Relaxed structures from a DFT study of Nb3Cl8 (P-3m1)

They can include metastable forms and reference structures, such as a clean host or a free molecule. Learned potentials proposed many of the starting structures, and made any amorphous part.

A crystal (Nb3Cl8), relaxed in rev-vdW-DF2:
{"group": "P-3m1", "cell": {"a": 6.749, "c": 12.31}, "sites": [["Cl", "2d", "1/3", "2/3", 0.3559], ["Cl", "2d", "1/3", "2/3", 0.9024], ["Cl", "6i", 0.1644, 0.3287, 0.1361], ["Cl", "6i", 0.1681, 0.3361, 0.6202], ["Nb", "6i", 0.056, 0.528, 0.7538]]}
